Relaxed crystal structures

KVN2 (Fd-3m), relaxed in r2SCAN:
{"group": "Fd-3m", "origin": 2, "cell": {"a": 8.207}, "sites": [["K", "8a", 0.125, 0.125, 0.125], ["V", "8b", 0.375, 0.375, 0.375], ["N", "16d", 0.5, 0.5, 0.5]]}
